Relaxed structures: Fm-3m KCl(100) on I41/a SrAu2O4(112)

6 cells of KCl(100) on 2 of SrAu2O4(112), with [011] along [1-10]; the film is strained by +1.4% and −1.0% in the plane and +0.2% along its normal. The learned potential PET-MAD placed the film on the substrate, for up to three pairs of terminations. DFT then relaxed up to 6 Å on each side of the interface, with the rest of the substrate held and the rest of the film rigid, and the same atoms of each slab alone.

The interface (48 Au, 36 Cl, 36 K, 96 O and 24 Sr atoms), relaxed in r2SCAN+rVV10:
240
Lattice="0 8.7336 0 -13.4289 0 0 0 0 51.2" pbc="T T F"
O -9.652 4.119 6.719
O -2.938 4.119 6.719
Au -10.817 5.666 7.028
Au -4.103 5.666 7.028
O -8.907 0.526 7.341
O -2.192 0.526 7.341
O -7.386 6.73 7.566
O -0.671 6.73 7.566
Sr -10.781 2.082 8.142
Sr -4.066 2.082 8.142
Sr -7.633 4.288 8.207
Sr -0.918 4.288 8.207
O -11.74 4.522 8.345
O -5.025 4.522 8.345
Au -12.424 7.515 8.253
Au -5.71 7.515 8.253
Au -9.063 7.584 8.263
Au -2.348 7.584 8.263
O -13.303 1.968 8.503
O -6.588 1.968 8.503
O -10.75 8.35 9.012
O -4.036 8.35 9.012
O -9.236 5.892 9.447
O -2.521 5.892 9.447
O -8.897 2.78 9.829
O -2.183 2.78 9.829
Au -7.68 1.173 9.923
Au -0.966 1.173 9.923
Au -11.114 5.421 10.034
Au -4.4 5.421 10.034
O -13.31 8.263 10.043
O -6.596 8.263 10.043
O -12.981 4.975 10.582
O -6.266 4.975 10.582
O -11.356 2.492 10.855
O -4.641 2.492 10.855
Sr -11.333 0.029 11.541
Sr -4.619 0.029 11.541
O -8.75 0.346 11.468
O -2.035 0.346 11.468
Sr -7.989 6.606 11.549
Sr -1.274 6.606 11.549
Au -13.04 3.276 11.62
Au -9.679 3.277 11.6
Au -6.326 3.276 11.62
Au -2.965 3.277 11.6
O -10.591 6.275 11.755
O -3.877 6.275 11.755
O -8.002 4.071 12.374
O -1.287 4.071 12.374
O -13.111 1.599 12.716
O -6.396 1.599 12.716
O -12.726 7.134 13.165
O -6.012 7.134 13.165
Au -8.261 1.092 13.265
Au -1.547 1.092 13.265
Au -11.619 5.459 13.265
Au -4.904 5.459 13.265
O -10.511 3.783 13.364
O -3.796 3.783 13.364
O -10.126 0.584 13.813
O -3.412 0.584 13.813
O -8.521 6.846 14.155
O -1.807 6.846 14.155
O -12.636 4.662 14.804
O -5.921 4.662 14.804
Sr -11.877 2.183 14.923
Sr -5.163 2.183 14.923
Sr -8.52 4.367 14.923
Sr -1.806 4.367 14.923
Au -10.199 7.642 14.923
Au -6.841 7.642 14.923
Au -3.484 7.642 14.923
Au -0.127 7.642 14.923
O -7.762 1.888 15.043
O -1.047 1.888 15.043
O -11.876 8.438 15.691
O -5.162 8.438 15.691
O -10.271 5.966 16.033
O -3.556 5.966 16.033
O -9.887 2.767 16.482
O -3.172 2.767 16.482
Au -8.779 1.092 16.582
Au -2.064 1.092 16.582
Au -12.136 5.459 16.582
Au -5.421 5.459 16.582
O -7.671 8.15 16.681
O -0.956 8.15 16.681
O -7.286 4.951 17.13
O -0.572 4.951 17.13
O -12.396 2.479 17.473
O -5.681 2.479 17.473
O -9.796 0.295 18.121
O -3.081 0.295 18.121
Sr -12.395 0 18.24
Sr -5.68 0 18.24
Au -10.716 3.275 18.24
Au -7.359 3.275 18.24
Au -4.001 3.275 18.24
Au -0.644 3.275 18.24
Sr -9.037 6.55 18.24
Sr -2.323 6.55 18.24
O -11.636 6.255 18.36
O -4.922 6.255 18.36
O -9.036 4.071 19.008
O -2.322 4.071 19.008
O -7.431 1.599 19.35
O -0.716 1.599 19.35
O -7.046 7.134 19.799
O -0.332 7.134 19.799
Au -9.296 1.092 19.899
Au -2.581 1.092 19.899
Au -12.653 5.459 19.899
Au -5.939 5.459 19.899
O -11.545 3.783 19.999
O -4.831 3.783 19.999
O -11.161 0.584 20.447
O -4.446 0.584 20.447
O -9.556 6.846 20.79
O -2.841 6.846 20.79
O -0.297 4.733 21.411
O -6.976 4.768 21.441
Sr -12.903 2.205 21.532
Sr -6.224 2.198 21.507
Sr -2.849 4.338 21.568
Sr -9.542 4.374 21.565
Au -11.239 7.637 21.559
Au -7.865 7.624 21.551
Au -4.511 7.635 21.573
Au -1.151 7.609 21.566
O -2.081 1.791 21.727
O -8.784 1.855 21.689
O -12.915 8.441 22.322
O -6.197 8.435 22.332
O -11.316 5.979 22.697
O -4.524 5.994 22.752
O -4.27 2.482 23.094
O -10.85 2.673 23.136
Au -3.128 0.908 23.223
Au -9.833 1 23.168
Au -13.181 5.428 23.237
Au -6.39 5.444 23.268
O -1.931 8.042 23.348
O -8.669 8.109 23.295
O -8.31 5.057 23.73
O -1.649 4.92 23.757
O -6.746 2.728 24.056
O -13.234 2.755 24.078
O -10.966 0.202 24.695
Au -4.979 3.47 24.693
O -4.234 0.213 24.848
Sr -6.756 0.273 24.844
Au -11.586 3.65 24.781
Sr -13.412 0.211 24.875
Sr -10.025 6.579 24.884
Au -1.435 3.378 24.999
Au -8.285 3.553 25.027
Sr -3.248 6.473 25.053
O -5.719 5.386 25.204
O -12.538 5.516 25.157
O -3.294 3.452 25.812
O -9.972 4.256 25.809
Au -9.678 1.129 25.969
Au -2.827 1.157 26.031
O -8.654 8.19 26.182
O -1.929 8.162 26.215
O -1.084 2.026 26.415
O -8.11 2.215 26.483
Cl -11.726 1.28 28.024
Cl -2.924 5.662 28.303
K -9.467 3.515 28.569
K -5.149 3.462 28.604
K -0.616 3.503 28.594
Cl -11.788 5.768 28.642
K -0.751 7.879 28.631
Cl -7.285 5.649 28.734
K -9.413 7.838 28.787
K -5.076 7.772 28.923
Cl -7.156 1.172 29.023
Cl -2.997 1.32 29.016
K -11.818 1.246 31.818
Cl -9.617 3.414 31.795
Cl -0.601 3.428 31.779
K -11.81 5.631 31.782
K -7.367 5.602 31.843
K -2.845 5.596 31.783
Cl -0.635 7.814 31.796
Cl -5.091 3.486 31.85
Cl -5.076 7.746 31.945
Cl -9.598 7.824 31.886
K -7.312 1.27 31.952
K -2.894 1.272 31.961
Cl -11.819 1.249 34.975
Cl -7.342 1.249 34.975
Cl -2.866 1.249 34.975
K -9.58 3.432 34.975
K -5.104 3.432 34.975
K -0.628 3.432 34.975
Cl -11.819 5.616 34.975
Cl -7.342 5.616 34.975
Cl -2.866 5.616 34.975
K -9.58 7.799 34.975
K -5.104 7.799 34.975
K -0.628 7.799 34.975
K -11.819 1.249 38.102
K -7.342 1.249 38.102
K -2.866 1.249 38.102
Cl -9.58 3.432 38.102
Cl -5.104 3.432 38.102
Cl -0.628 3.432 38.102
K -11.819 5.616 38.102
K -7.342 5.616 38.102
K -2.866 5.616 38.102
Cl -9.58 7.799 38.102
Cl -5.104 7.799 38.102
Cl -0.628 7.799 38.102
Cl -11.823 1.248 41.229
Cl -7.347 1.248 41.229
Cl -2.871 1.248 41.229
K -9.569 3.44 41.231
K -5.093 3.44 41.231
K -0.617 3.44 41.231
Cl -11.823 5.614 41.229
Cl -7.347 5.614 41.229
Cl -2.871 5.614 41.229
K -9.569 7.807 41.231
K -5.093 7.807 41.231
K -0.617 7.807 41.231
K -11.819 1.249 44.335
K -7.342 1.249 44.335
K -2.866 1.249 44.335
K -11.819 5.616 44.335
K -7.342 5.616 44.335
K -2.866 5.616 44.335
Cl -9.581 3.43 44.351
Cl -5.105 3.43 44.351
Cl -0.629 3.43 44.351
Cl -9.581 7.797 44.351
Cl -5.105 7.797 44.351
Cl -0.629 7.797 44.351

The strained slab of Fm-3m KCl(100) alone (36 Cl and 36 K atoms), relaxed in r2SCAN+rVV10:
72
Lattice="0 8.7336 0 -13.4289 0 0 0 0 28.8" pbc="T T F"
Cl -11.855 1.213 6.601
Cl -7.383 1.218 6.591
Cl -2.898 1.217 6.594
K -9.62 3.397 6.618
K -5.138 3.401 6.614
K -0.656 3.399 6.628
Cl -11.855 5.584 6.601
Cl -7.377 5.582 6.594
Cl -2.901 5.582 6.596
K -9.613 7.766 6.624
K -5.138 7.766 6.639
K -0.662 7.766 6.613
K -11.85 1.211 9.708
K -7.371 1.218 9.71
K -2.897 1.214 9.713
Cl -9.614 3.397 9.716
Cl -5.135 3.397 9.711
Cl -0.66 3.398 9.719
K -11.848 5.581 9.711
K -7.376 5.577 9.71
K -2.894 5.58 9.708
Cl -9.609 7.764 9.715
Cl -5.138 7.765 9.719
Cl -0.662 7.763 9.713
Cl -11.85 1.213 12.833
Cl -7.373 1.213 12.833
Cl -2.897 1.213 12.833
K -9.611 3.396 12.833
K -5.135 3.396 12.833
K -0.659 3.396 12.833
Cl -11.85 5.58 12.833
Cl -7.373 5.58 12.833
Cl -2.897 5.58 12.833
K -9.611 7.763 12.833
K -5.135 7.763 12.833
K -0.659 7.763 12.833
K -11.85 1.213 15.96
K -7.373 1.213 15.96
K -2.897 1.213 15.96
Cl -9.611 3.396 15.96
Cl -5.135 3.396 15.96
Cl -0.659 3.396 15.96
K -11.85 5.58 15.96
K -7.373 5.58 15.96
K -2.897 5.58 15.96
Cl -9.611 7.763 15.96
Cl -5.135 7.763 15.96
Cl -0.659 7.763 15.96
Cl -11.854 1.212 19.087
Cl -7.378 1.212 19.087
Cl -2.902 1.212 19.087
K -9.6 3.404 19.089
K -5.124 3.404 19.089
K -0.648 3.404 19.089
Cl -11.854 5.578 19.087
Cl -7.378 5.578 19.087
Cl -2.902 5.578 19.087
K -9.6 7.771 19.089
K -5.124 7.771 19.089
K -0.648 7.771 19.089
K -11.85 1.213 22.193
K -7.373 1.213 22.193
K -2.897 1.213 22.193
Cl -9.612 3.394 22.209
Cl -5.136 3.394 22.209
Cl -0.66 3.394 22.209
K -11.85 5.58 22.193
K -7.373 5.58 22.193
K -2.897 5.58 22.193
Cl -9.612 7.761 22.209
Cl -5.136 7.761 22.209
Cl -0.66 7.761 22.209
